Relaxed structures from a DFT study of the aqueous cleavage of the Ge-Si bond of Ge(SiH3)3-SiH3 (a cluster model of SiGe) by HF2⁻; 3 further explicit waters

They can include metastable forms and fragments. Learned potentials proposed many of the starting structures.

The reactants' complex (2 F, 1 Ge, 19 H, 3 O and 4 Si atoms, charge -1, singlet), relaxed in B3LYP-D4 in a continuum of water:
29
pbc="F F F"
Si 0.939 2.885 0.939
Ge 1.259 0.556 1.373
Si 2.171 0.325 3.573
Si 2.844 -0.331 -0.181
Si -0.856 -0.558 1.327
F -2.921 1.147 -2.464
F -4.113 -0.658 -1.735
O -2.618 -2.831 -1.392
O 0.002 -1.991 -1.975
O -0.294 0.733 -2.588
H -0.042 3.466 1.893
H 0.423 3.079 -0.443
H 2.222 3.625 1.069
H 1.256 0.927 4.579
H 2.364 -1.11 3.913
H 3.487 1.01 3.663
H 2.91 -1.811 -0.074
H 2.505 0.04 -1.578
H 4.188 0.222 0.137
H -1.657 -0.157 0.146
H -1.61 -0.181 2.553
H -0.674 -2.031 1.325
H -3.518 0.248 -2.098
H -2.929 -3.48 -2.041
H -3.196 -2.04 -1.526
H -0.084 -1.031 -2.164
H -0.912 -2.289 -1.775
H -1.262 0.92 -2.525
H 0.116 1.314 -1.93

The products' complex (2 F, 1 Ge, 19 H, 3 O and 4 Si atoms, charge -1, singlet), relaxed in B3LYP-D4 in a continuum of water:
29
pbc="F F F"
Si -0.293 -2.042 1.493
Ge 0.769 -0.895 -0.313
Si 0.879 1.49 -0.227
Si 0.668 -1.92 -2.468
Si 3.13 -0.079 3.028
F 2.584 -1.281 0.109
F -1.436 -0.424 -0.82
O -2.917 0.94 0.847
O -2.105 0.967 -2.927
O -3.155 2.905 -1.166
H 0.695 -2.794 2.313
H -1.293 -3.007 0.967
H -0.992 -1.074 2.378
H -0.003 2.009 0.849
H 0.437 2.07 -1.521
H 2.266 1.953 0.042
H 0.406 -0.896 -3.513
H 1.946 -2.606 -2.799
H -0.427 -2.924 -2.51
H 4.07 0.56 2.079
H 3.364 0.485 4.384
H 3.356 -1.542 3.077
H 1.73 0.211 2.639
H -2.337 0.389 0.254
H -2.338 1.213 1.573
H -1.28 1.235 -3.359
H -1.815 0.408 -2.155
H -3.117 2.321 -0.377
H -2.792 2.33 -1.875
